Relaxed structures: F-43m GaP(110) on F-43m ZnS(110)

1 cell of GaP(110) on 1 of ZnS(110), with [1-10] along [1-10]; the film is strained by −1.2% and −1.2% in the plane and +0.8% along its normal. The learned potential PET-MAD placed the film on the substrate, for up to three pairs of terminations. DFT then relaxed up to 6 Å on each side of the interface, with the rest of the substrate held and the rest of the film rigid, and the same atoms of each slab alone.

The strained slab of F-43m GaP(110) alone (10 Ga and 10 P atoms), relaxed in r2SCAN+rVV10:
20
Lattice="3.7975 0 0 0 5.3705 0 0 0 32" pbc="T T F"
P 0.003 4.035 7.078
Ga 1.901 2.893 7.687
P 1.906 1.183 9.248
Ga 0.008 5.195 9.15
P 0.004 3.888 11.142
Ga 1.904 2.525 11.187
P 1.901 1.177 13.095
Ga 0.001 5.191 13.095
Ga 1.9 2.505 15.031
P 0.002 3.862 15.032
P 1.901 1.177 16.968
Ga 0.001 5.191 16.968
Ga 1.9 2.505 18.904
P 0.002 3.862 18.904
Ga 0.005 5.209 20.812
P 1.903 1.2 20.855
Ga 1.907 2.507 22.847
P 0.007 3.867 22.751
Ga 0.002 0.205 24.312
P 1.902 1.347 24.922
